Relaxed surfaces of ZnOH2 (P3m1)

Miller indices refer to the conventional cell with roughly a = 3.2 Å, c = 4.5 Å. A slab's termination, or an adsorbate's site, needn't be the most stable one. Unless it was free, the lattice is the bulk crystal's, which may come from another functional.

A (10-11) slab (14 H, 7 O and 7 Zn atoms), relaxed in r2SCAN with the first 15 atoms held:
28
Lattice="3.2181 0 0 1.609 5.3056 0 0 0 30.7131" pbc="T T F"
O 1.609 2.096 11.375
H 3.218 4.411 11.713
H 1.609 2.923 11.886
Zn 1.609 0.422 12.525
O 3.218 0.632 13.747
H 1.609 2.948 14.084
H 3.218 1.459 14.257
Zn 1.609 4.264 14.897
O 3.218 4.474 16.118
H 3.218 1.484 16.456
H 3.218 5.301 16.629
Zn 3.218 2.8 17.268
O 1.609 3.01 18.49
H 1.609 0.02 18.827
H 1.609 3.837 19
H 1.609 4.534 6.716
Zn 1.609 4.552 8.226
H 3.218 0.757 9.196
O 3.218 3.832 9.336
Zn 3.218 2.026 10.123
H 3.218 4.348 10.172
Zn 1.609 1.295 19.714
O 3.218 1.637 20.815
H 3.218 2.517 21.225
H 1.609 3.97 21.469
Zn 0 0 22.273
O 1.609 0.527 23.227
H 1.609 1.389 23.647

A (11-20) slab (14 H, 7 O and 7 Zn atoms), relaxed in r2SCAN:
28
Lattice="4.5147 0 0 0 5.5739 0 0 0 23.5942" pbc="T T F"
H 3.666 1.524 6.096
Zn 0.211 0.808 6.899
O 0.978 4.694 7.178
H 1.912 4.624 7.427
H 2.928 3.669 8.51
Zn 4.475 3.66 8.479
O 0.775 1.81 8.623
H 1.731 1.823 8.799
H 2.82 0.874 10.065
Zn 4.369 0.852 10.153
O 0.638 4.567 10.236
H 1.605 4.567 10.311
O 0.604 1.779 11.797
H 1.574 1.828 11.797
H 2.734 3.616 11.797
Zn 4.281 3.642 11.797
H 1.605 4.567 13.284
Zn 4.369 0.852 13.442
O 0.638 4.567 13.358
H 2.82 0.874 13.529
H 1.731 1.823 14.795
O 0.775 1.81 14.971
H 2.928 3.669 15.085
Zn 4.475 3.66 15.115
H 1.912 4.624 16.167
O 0.978 4.694 16.416
Zn 0.211 0.808 16.695
H 3.666 1.524 17.498

A (11-21) slab (14 H, 7 O and 7 Zn atoms), relaxed in r2SCAN with the first 10 atoms held:
28
Lattice="5.5442 0 0 2.7424 4.8185 0 0 0 24.1548" pbc="T T F"
Zn 6.415 4.805 10.521
O 2.473 3.587 10.796
H 3.264 4.047 11.122
H 6.089 1.392 11.517
Zn 1.805 2.124 12.036
O 3.407 0.906 12.312
H 4.198 1.366 12.638
H 4.222 3.529 13.033
Zn 5.481 4.262 13.552
O 7.083 3.044 13.827
H 4.761 1.919 6.534
Zn 5.572 1.234 7.617
O 3.507 4.341 8.048
H 4.416 4.437 8.347
H 1.419 2.116 8.399
Zn 2.799 2.754 8.826
O 4.269 1.52 9.436
H 4.875 2.063 9.967
H 5.15 3.986 10.194
H 2.355 3.544 13.988
H 5.262 1.021 15.16
O 2.711 0.477 15.347
Zn 1.107 1.722 15.308
H 3.605 0.876 15.388
O 6.79 2.96 16.84
Zn 5.184 3.941 16.835
H 2.08 3.441 16.925
H 3.8 3.884 17.455

A (01-11) slab (28 H, 14 O and 14 Zn atoms), relaxed in r2SCAN with the first 28 atoms held:
56
Lattice="5.5442 0 0 1.8679 6.1591 0 0 0 30.5404" pbc="T T F"
O 3.466 0.63 11.26
O 4.4 3.71 11.26
H 1.539 2.896 11.713
H 2.473 5.976 11.713
H 0.581 1.505 13.121
H 1.515 4.585 13.121
Zn 3.732 0.55 13.272
Zn 4.666 3.629 13.272
O 5.334 1.745 13.632
O 6.268 4.825 13.632
H 2.473 0.932 14.084
H 3.407 4.011 14.084
H 2.449 2.62 15.493
H 3.383 5.7 15.493
Zn 5.6 1.664 15.643
Zn 6.534 4.744 15.643
O 1.658 2.86 16.003
O 2.591 5.94 16.003
H 4.34 2.046 16.456
H 5.274 5.126 16.456
H 3.383 0.655 17.864
H 4.317 3.735 17.864
Zn 1.924 2.779 18.015
Zn 2.858 5.859 18.015
O 2.591 0.895 18.375
O 3.525 3.975 18.375
H 5.274 0.082 18.827
H 6.208 3.161 18.827
H 2.366 4.33 6.567
Zn 1.953 4.447 8.04
H 5.263 1.746 8.212
Zn 1.151 1.305 8.481
H 3.503 2.225 8.481
H 4.547 5.435 8.56
O 2.663 2.483 8.892
O 3.67 5.676 8.902
H 6.408 4.796 9.131
H 4.259 0.326 10.791
H 5.225 3.521 10.786
Zn 2.794 2.528 10.892
Zn 3.717 5.584 10.902
H 6.063 4.94 19.869
H 5.238 1.739 20.444
Zn 3.91 3.87 20.396
Zn 2.869 0.805 20.458
O 5.468 5.079 20.627
O 4.377 2.025 20.788
H 1.495 1.078 21.087
H 2.578 4.307 21.151
Zn 6.805 4.667 22.196
H 0.731 0.403 22.516
O 5.425 0.194 22.933
Zn 4.549 1.952 23.027
O 6.127 3.133 23.065
H 1.361 2.663 23.403
H 3.154 2.271 23.586
